Relaxed surfaces of La6Ni6P16S (R3m)

Miller indices refer to the conventional cell with roughly a = 14.4 Å, c = 8.8 Å. A slab's termination, or an adsorbate's site, needn't be the most stable one. Unless it was free, the lattice is the bulk crystal's, which may come from another functional.

A (11-20) slab (12 La, 12 Ni, 32 P and 2 S atoms), relaxed in r2SCAN with the first 23 atoms held:
58
Lattice="8.8216 0 0 -2.9638 8.3457 0 0 0 28.3472" pbc="T T F"
Ni 4.412 0.019 11.403
Ni -1.48 4.192 11.437
P 1.256 1.8 11.926
P 2.528 3.624 12.176
P 5.468 4.87 12.368
P 2.696 6.816 12.355
La 7.115 1.197 12.928
La -1.243 7.162 12.897
Ni 4.406 3.15 13.235
Ni 1.432 5.227 13.221
P 3.948 0.995 13.328
P -0.38 4.034 13.301
P 5.029 0.007 15.019
La 1.707 2.409 15.019
P 5.638 3.039 15.019
S -1.693 4.768 15.019
La 4.115 5.932 15.019
P 0.973 6.407 15.019
P -2.951 8.31 15.019
P 3.948 0.995 16.71
P -0.38 4.034 16.737
Ni 4.406 3.15 16.804
Ni 1.432 5.227 16.818
P -1.014 4.192 7.705
S 4.202 0.547 7.78
P 7.071 2.142 7.774
P -0.327 7.353 7.809
La 1.335 1.925 7.948
P 2.994 4.25 7.862
La 4.64 6.53 8.073
P 6.893 5.161 9.475
P 2.524 8.219 9.468
Ni 7.351 1.024 9.647
Ni -1.522 7.345 9.647
La 4.715 2.957 9.781
La 1.169 5.41 9.781
P 2.534 0.704 10.475
P -0.222 2.643 10.469
P 5.446 7.785 10.76
P 4.185 5.972 10.938
La 7.147 1.204 17.134
La -1.248 7.204 17.171
P 5.425 4.88 17.692
P 2.711 6.783 17.706
P 2.529 3.626 17.879
P 1.28 1.836 18.308
Ni 4.433 0.021 18.621
Ni -1.492 4.216 18.581
P 4.141 5.918 19.21
P 5.397 7.712 19.372
P -0.251 2.727 19.72
P 2.621 0.724 19.751
La 4.73 3.02 19.927
La 1.229 5.472 19.943
Ni 7.214 1.006 20.123
Ni -1.497 7.205 20.136
P 6.876 5.195 20.523
P 2.529 8.242 20.555

A (10-11) slab (12 La, 12 Ni, 32 P and 2 S atoms), relaxed in r2SCAN with the first 23 atoms held:
58
Lattice="8.8216 0 0 -2.9289 8.3212 0 0 0 28.4118" pbc="T T F"
Ni 7.341 0.997 11.534
Ni -1.497 7.256 11.534
P 6.866 5.108 11.654
P 2.539 8.172 11.654
P 4.185 0.557 13.338
La 1.223 1.726 13.318
P 6.877 2.174 13.344
P -0.864 4.132 13.338
P 2.942 4.154 13.3
P -0.233 7.208 13.344
La 4.649 6.565 13.371
P 6.877 5.1 15.04
P 2.528 8.18 15.04
Ni 7.335 1.013 15.162
Ni -1.48 7.255 15.162
La 4.636 2.928 15.415
La 1.223 5.345 15.415
P 2.549 0.627 15.96
P -0.255 2.612 15.96
P 5.468 7.721 16.216
P 4.185 5.909 16.44
Ni 7.335 4.1 16.951
Ni 1.432 8.28 16.951
P 3.922 0.708 7.67
P -0.634 3.935 7.67
Ni 4.468 2.784 8.127
P 6.064 4.305 8.103
Ni 1.143 5.139 8.127
P 2.047 7.149 8.103
La 7.035 1.219 8.417
La -1.185 7.041 8.417
P 2.495 3.523 8.857
P 1.225 1.73 9.139
Ni 4.321 0.092 9.808
Ni -1.348 4.106 9.808
S 4.149 5.859 10.489
P 5.398 7.623 10.492
P 2.439 0.699 10.69
P -0.15 2.533 10.69
La 4.654 3.042 11.174
La 1.324 5.4 11.174
S 1.235 1.744 17.457
P 2.527 3.568 17.6
P 5.454 4.789 17.902
P 2.706 6.734 17.902
La 6.997 1.209 18.594
La -1.182 7.002 18.594
Ni 4.329 3.064 18.715
Ni 1.453 5.1 18.715
P 3.911 0.895 18.916
P -0.454 3.986 18.916
La 1.655 2.336 20.322
La 4.27 6.03 20.428
P 0.044 0.062 20.453
P 5.439 3.207 20.613
P 1.219 6.195 20.613
P 7.162 4.523 20.687
P 1.889 8.257 20.687

A (02-21) slab (12 La, 12 Ni, 32 P and 2 S atoms), relaxed in r2SCAN with the first 29 atoms held:
58
Lattice="10.1963 0 0 0.0302 10.1963 0 0 0 24.5067" pbc="T T F"
P 7.128 3.092 10.215
P 3.113 7.119 10.215
La 7.22 0.028 10.924
Ni 5.101 2.566 10.914
La 10.196 2.952 10.886
Ni 2.581 5.093 10.914
Ni 7.679 5.117 10.89
La 0.05 7.22 10.924
Ni 5.14 7.664 10.89
La 2.983 10.187 10.886
P 10.205 10.174 10.874
P 3.084 3.075 11.535
P 7.158 7.137 11.589
P 5.803 2.043 12.932
P 8.211 4.424 12.918
P 2.06 5.797 12.932
P 4.448 8.198 12.918
La 5.148 5.133 13.017
P 8.023 2.201 13.09
P 2.225 8.017 13.09
Ni 5.101 0.027 13.461
Ni 0.042 5.101 13.461
La -0.001 -0.001 13.848
S 2.93 2.921 13.808
P 7.323 7.302 13.808
P 3.084 0.649 13.968
P 0.658 3.082 13.968
P 9.547 7.13 13.989
P 7.158 9.525 13.989
La 0.053 0.052 7.939
P 7.142 0.714 7.891
P 9.482 3.072 7.898
P 0.735 7.14 7.891
P 3.1 9.473 7.898
P 7.287 2.902 8.005
P 2.923 7.278 8.005
Ni 10.192 5.121 8.391
Ni 5.151 10.177 8.391
P 2.171 2.164 8.596
La 5.086 5.071 8.661
S 8.045 8.022 8.673
P 8.171 5.802 8.842
P 5.826 8.153 8.842
P 4.357 1.973 8.896
P 1.986 4.352 8.896
P 8.215 2.014 15.434
P 2.038 8.209 15.434
La 5.017 2.164 15.794
La 2.179 5.01 15.794
La 8.052 5.197 15.787
La 5.221 8.036 15.787
Ni 2.348 0.167 15.885
Ni 0.174 2.348 15.885
Ni 10.078 7.904 15.909
Ni 7.934 10.055 15.909
P 5.1 5.085 16.001
P 2.129 2.123 16.8
P 8.102 8.078 16.786

A (01-12) slab (18 La, 18 Ni, 48 P and 3 S atoms), relaxed in r2SCAN with the first 33 atoms held:
87
Lattice="8.8216 0 0 0 14.3985 0 0 0 28.3932" pbc="T T F"
P 1.008 7.199 11.818
La 4.671 0 11.993
P 2.731 4.535 12.227
P 2.731 9.864 12.227
P 8.601 0 12.623
La 7.613 5.077 12.573
La 7.613 9.321 12.573
Ni 7.37 1.784 12.734
Ni 7.37 12.614 12.734
P 5.491 2.843 13.208
P 5.491 11.555 13.208
P 2.584 1.718 13.618
P 2.584 12.681 13.618
P 5.905 7.199 13.721
Ni 1.484 3.583 13.776
P 2.1 7.199 13.764
Ni 1.484 10.816 13.776
S 1.271 0 14.352
P 8.431 2.651 14.454
P 8.431 11.747 14.454
Ni 4.396 1.798 14.81
P 1.019 5.508 14.752
P 1.019 8.89 14.752
Ni 4.396 12.6 14.81
La 4.186 5.108 14.954
La 4.186 9.291 14.954
La 7.079 0 15.516
P 7.148 4.106 15.557
P 7.148 10.292 15.557
P 3.937 0 15.991
La 7.6 7.199 16.166
P 5.66 2.665 16.4
P 5.66 11.734 16.4
La 0.952 7.199 8.447
P 5.524 7.199 8.554
La 4.717 2.256 8.723
La 4.717 12.143 8.723
P 2.373 4.223 8.862
P 2.373 10.175 8.862
Ni 3.993 5.732 8.981
Ni 3.993 8.667 8.981
P 0.2 4.554 9.06
P 0.2 9.845 9.06
P 7.735 0 9.36
P 3.088 0 9.46
Ni 7.298 3.58 9.795
Ni 7.298 10.819 9.795
S 7.086 7.199 10.034
P 5.433 4.625 10.285
P 5.433 9.773 10.285
P 6.891 1.635 10.581
P 6.891 12.763 10.581
La 1.237 2.058 10.71
Ni 1.562 5.361 10.664
Ni 1.562 9.037 10.664
La 1.237 12.34 10.71
P 4.207 3.107 11.416
P 4.207 11.291 11.416
La 4.171 7.199 11.452
P 2.756 7.199 16.808
La 1.745 2.034 16.867
Ni 1.47 5.451 16.903
Ni 1.47 8.947 16.903
La 1.745 12.365 16.867
P 8.422 4.349 17.371
P 8.422 10.049 17.371
P 5.469 5.559 17.791
P 5.469 8.839 17.791
Ni 4.435 3.656 17.938
Ni 4.435 10.742 17.938
P 4.937 0 17.993
P 8.737 0 18.023
P 2.521 4.485 18.532
P 2.521 9.914 18.532
S 4.179 7.199 18.553
Ni 7.343 5.584 18.864
Ni 7.343 8.814 18.864
P 4.031 1.732 19.017
La 7.024 2.262 19.024
La 7.024 12.136 19.024
P 4.031 12.666 19.017
La 1.283 7.199 19.665
P 1.504 3.875 20.308
P 7.03 7.199 20.27
P 1.504 10.523 20.308
P 8.413 4.763 20.6
P 8.413 9.636 20.6

A (21-31) slab (18 La, 18 Ni, 48 P and 3 S atoms), relaxed in r2SCAN with the first 32 atoms held:
87
Lattice="8.8216 0 0 -0.0349 14.4411 0 0 0 28.338" pbc="T T F"
P 8.567 2.662 11.981
P 8.554 11.815 12.013
La 1.685 7.295 12.197
P 6.877 0.048 12.428
S 1.236 4.161 12.843
P 1.221 10.366 12.842
La 1.223 0.023 12.875
La 7.044 5.171 13.423
La 7.08 9.343 13.41
Ni 7.335 1.869 13.583
Ni 7.307 12.683 13.611
P 3.902 5.583 13.66
P 3.913 8.969 13.656
P 4.185 0.047 14.045
P 2.549 2.669 13.966
P 2.493 11.822 13.968
Ni 4.361 3.663 14.63
P 8.799 7.232 14.608
P 4.994 7.27 14.63
Ni 4.371 10.883 14.65
P 5.456 1.752 14.737
P 5.433 12.807 14.756
P 8.406 11.617 15.148
P 8.397 2.929 15.192
P 2.696 0.059 15.715
Ni 1.449 1.877 15.661
Ni 1.397 12.69 15.673
La 1.672 9.351 15.827
La 1.685 5.179 15.876
P 5.603 9.897 16.141
P 5.625 4.609 16.174
La 7.578 0.089 16.357
P 2.604 4.694 7.879
P 2.661 9.842 7.889
P 0.528 7.404 8.578
S 4.167 11.25 8.609
P 4.07 3.319 8.734
La 4.266 7.288 8.825
P 6.954 1.766 9.413
La 1.128 2.203 9.364
Ni 1.355 5.628 9.414
La 1.196 12.222 9.359
P 6.963 12.753 9.385
Ni 1.424 9.049 9.534
P 5.565 4.648 9.738
P 5.493 9.908 9.746
P 7.124 7.275 9.775
P 2.823 0.039 10.381
P 7.876 0.037 10.428
P 2.83 4.393 10.436
Ni 7.346 3.684 10.511
Ni 7.324 10.845 10.479
P 8.341 5.626 10.617
P 8.347 8.915 10.652
P 2.526 10.152 11.073
La 4.674 2.039 11.537
Ni 4.418 5.479 11.475
Ni 4.412 9.123 11.525
La 4.64 12.458 11.47
P 5.621 7.302 11.56
P 3.923 7.276 16.634
S 7.039 11.45 16.947
P 7.078 3.142 16.955
La 7.075 7.254 16.962
La 4.183 2.11 17.648
La 4.152 12.434 17.632
P 1.001 1.694 17.845
Ni 4.369 5.426 17.781
Ni 4.37 9.134 17.756
P 0.991 12.857 17.851
P 8.363 4.641 18.031
P 8.429 9.799 18.093
Ni 1.442 3.715 18.472
P 1.27 7.27 18.459
Ni 1.419 10.824 18.462
P 6.038 0.018 18.893
P 1.908 0.06 19.02
P 2.517 5.467 19.042
P 2.515 9.084 19.02
P 5.396 4.349 19.512
Ni 7.178 5.539 19.549
P 5.372 10.183 19.517
Ni 7.176 9.016 19.561
La 7.627 2.339 19.671
La 7.62 12.16 19.653
P 8.408 7.278 19.934
La 4.496 7.278 20.114

A (13-41) slab (24 La, 24 Ni, 64 P and 4 S atoms), relaxed in r2SCAN with the first 50 atoms held:
116
Lattice="10.1963 0 0 -5.0378 16.136 0 0 0 29.5427" pbc="T T F"
P -1.984 9.581 12.058
P 7.128 0.341 12.348
P 5.106 6.434 12.409
La 2.152 6.498 12.441
La 8.081 6.45 12.417
P -3.008 12.606 12.523
P 8.211 3.327 12.75
La 0.08 12.002 12.814
P 3.143 11.299 12.944
P 2.255 14.31 12.879
P 4.478 14.204 13.105
Ni 0.042 4.058 13.218
Ni 5.17 12.112 13.246
La 5.148 3.647 13.39
P 0.735 9.043 13.709
P 2.955 9.244 13.81
Ni 2.581 1.641 14.022
P 2.06 3.778 14.047
P -3.008 15.643 14.022
Ni 7.679 1.626 14.053
S -2.138 10.154 14.263
P 5.786 10.357 14.364
La 0.06 15.722 14.702
Ni 0.033 7.298 14.849
Ni 5.161 15.365 14.851
P -0.65 5.205 14.973
P -1.984 8.048 15.133
P 7.323 5.088 15.194
La 5.128 7.394 15.224
P 3.144 16.043 15.28
P 2.06 6.803 15.57
P 0.038 12.896 15.63
La 3.013 12.912 15.638
P 7.158 2.932 15.745
La -2.916 12.96 15.662
La 0.05 2.328 16.035
P 3.143 9.789 15.971
P 2.225 4.636 16.1
P 3.113 1.625 16.166
P 4.448 4.53 16.327
Ni 5.17 10.52 16.439
Ni 5.14 2.438 16.467
La 0.08 10.109 16.611
P -4.333 15.505 16.931
P -2.113 15.706 17.031
P 7.158 5.969 17.244
Ni -2.487 8.103 17.244
Ni 2.611 8.088 17.274
P -3.008 10.24 17.269
S 8.028 0.48 17.484
S 2.879 13.361 7.811
P 0.669 13.58 7.999
P 4.419 8.326 8.544
Ni 5.06 10.396 8.718
P 3.144 11.359 8.712
P 2.242 8.287 8.802
La 0.009 10.668 8.804
P -3.041 9.981 9.123
P -4.94 16.048 9.243
P 2.068 6.182 9.335
La 2.413 16.035 9.279
P -1.915 12.97 9.371
La -2.108 15.921 9.419
La 5.202 5.597 9.608
P 7.331 7.821 9.607
P 8.192 4.85 9.749
P -0.69 7.718 9.908
Ni 0.05 5.663 10.06
Ni 0.08 13.751 10.103
La 5.238 13.326 10.154
P 5.83 2.503 10.334
P 8.008 2.817 10.573
P 2.053 9.219 10.828
Ni -2.437 11.325 10.837
Ni 2.567 11.356 10.834
P 2.114 13.492 10.838
S 2.941 3.663 10.945
P 0.712 3.882 11.105
La 5.131 9.253 11.453
Ni 5.115 0.827 11.587
Ni 0.037 8.935 11.638
La 0.009 1.01 11.916
P 3.098 1.647 11.857
P -0.611 14.866 11.855
P -2.818 14.742 12.006
P 5.748 0.731 17.632
La 0.15 5.994 17.882
Ni 5.124 5.672 18.024
Ni 5.13 13.764 18.07
P 4.435 11.646 18.167
La 0.035 13.837 18.433
P 3.121 14.477 18.407
P 2.258 11.499 18.647
La 3.028 3.306 18.684
P 3.093 6.413 18.724
P -3.075 13.203 18.813
P 0.079 3.185 18.879
La 7.326 3.233 18.857
P 2.157 9.304 19.114
P 3.137 0.151 19.265
P -1.793 7.92 19.294
La 5.179 8.438 19.25
P -2.976 11.01 19.38
Ni -0.002 9.039 19.462
La -0.052 0.396 19.607
P -0.768 11.038 19.622
Ni 5.3 0.585 19.664
P 5.756 5.607 20.124
Ni 2.371 14.716 20.343
Ni -2.291 14.416 20.376
P 7.25 0.718 20.595
P 7.71 6.4 20.625
P 1.946 12.56 20.642
La 5.062 12.479 20.801
Ni -0.286 12.543 21.048
P -2.299 12.823 21.759
